Relaxed surfaces of LuHfHO3 (R3m)

Miller indices refer to the conventional cell with roughly a = 3.6 Å, c = 17.7 Å. A slab's termination, or an adsorbate's site, needn't be the most stable one. Unless it was free, the lattice is the bulk crystal's, which may come from another functional.

A (01-12) slab (5 H, 5 Hf, 5 Lu and 15 O atoms), relaxed in r2SCAN with the first 10 atoms held:
30
Lattice="3.5902 0 0 0 6.2925 0 0 0 28.4829" pbc="T T F"
O 1.795 5.305 12.039
O 0 2.206 12.056
O 0 0.028 13.491
H 1.795 3.349 13.552
Lu 0 2.201 14.249
Hf 1.795 5.422 14.276
O 1.795 1.182 14.992
O 0 4.281 14.975
O 1.795 5.297 16.427
H 0 2.324 16.488
H 1.795 5.521 7.418
O 0 1.947 7.701
Lu 0 4.2 8.411
Hf 1.795 1.168 8.519
O 1.795 3.278 9.107
O 0 6.195 9.214
O 1.795 1.093 10.556
H 0 4.268 10.593
Hf 0 0.156 11.398
Lu 1.795 3.238 11.35
Lu 1.795 1.169 17.248
Hf 0 4.435 17.263
O 1.795 3.243 17.945
O 0 0.185 17.956
O 0 4.348 19.284
H 1.795 1.187 19.471
Hf 1.795 3.366 20.089
Lu 0 0.091 20.247
O 0 2.325 20.777
O 1.795 5.247 20.943

A (11-20) slab (6 H, 6 Hf, 6 Lu and 18 O atoms), relaxed in r2SCAN with the first 12 atoms held:
36
Lattice="6.2184 0 0 2.0728 5.9413 0 0 0 24.2155" pbc="T T F"
Lu 6.218 0.006 11.21
H 4.146 0.859 11.21
O 6.218 2.209 11.21
Hf 4.146 3.056 11.21
O 2.073 3.646 11.21
O 4.146 5.229 11.21
Lu 3.109 0.006 13.005
H 1.036 0.859 13.005
O 3.109 2.209 13.005
Hf 7.255 3.056 13.005
O 5.182 3.646 13.005
O 7.255 5.229 13.005
H 3.921 1.18 7.121
O 2.127 3.635 7.628
O 4.221 5.118 7.552
Lu 2.227 5.907 7.659
O 6.07 2.133 7.784
Hf 4.15 3.055 7.879
H 1.11 0.799 9.326
Hf 7.26 3.08 9.284
O 7.28 5.293 9.319
Lu 5.184 5.928 9.345
O 3.177 2.197 9.447
O 5.225 3.723 9.499
O 2.116 3.723 14.717
O 6.286 2.197 14.769
H 4.219 0.799 14.889
Hf 4.15 3.08 14.932
O 4.171 5.293 14.896
Lu 2.074 5.928 14.871
Hf 7.259 3.055 16.337
O 2.961 2.133 16.431
O 5.236 3.635 16.588
Lu 5.336 5.907 16.557
O 7.331 5.118 16.664
H 0.812 1.18 17.095

A (0001) slab (3 H, 3 Hf, 3 Lu and 9 O atoms), relaxed in r2SCAN with the first 8 atoms held:
18
Lattice="3.5902 0 0 -1.7951 3.1092 0 0 0 31.7147" pbc="T T F"
H 0 0 12.212
O 0 2.073 13.561
Hf 0 0 14.408
O 1.795 1.036 14.999
O 0 0 16.582
Lu 1.795 1.036 17.3
H 0 2.073 18.153
O 1.795 1.036 19.503
O 0 0 7.6
Hf 1.795 1.036 8.391
O 0 2.073 9.073
O 1.795 1.036 10.636
Lu 0 2.073 11.261
Hf 0 2.073 20.252
O 0 0 20.942
O 0 2.073 22.507
Lu 0 0 23.127
H 1.795 1.036 24.211

A (01-15) slab (5 H, 5 Hf, 5 Lu and 15 O atoms), relaxed in r2SCAN with the first 12 atoms held:
30
Lattice="3.5902 0 0 1.7951 7.8837 0 0 0 26.2806" pbc="T T F"
O 3.59 5.863 11.014
Hf 1.795 4.737 11.407
O 3.59 3.417 11.631
H 3.59 1.038 12.306
Lu 3.59 7.597 12.526
O 1.795 6.375 12.836
O 1.795 3.819 13.357
Hf 3.59 2.693 13.75
O 1.795 1.373 13.974
H 3.59 6.878 14.649
Lu 1.795 5.553 14.869
O 3.59 4.331 15.179
H 3.59 5.499 7.405
Lu 1.795 3.914 7.936
O 3.59 2.842 8.082
O 1.795 7.752 8.659
Hf 3.59 6.799 9.168
O 1.795 5.371 9.368
H 1.795 3.036 9.86
Lu 3.59 1.75 9.992
O 1.795 0.57 10.474
O 3.59 1.777 15.747
Hf 1.795 0.809 16.25
O 1.795 7.223 16.324
H 1.795 4.923 16.959
Lu 3.59 3.542 17.243
O 1.795 2.444 17.501
Hf 1.795 6.444 18.132
O 3.59 7.703 18.124
O 3.59 5.27 18.592
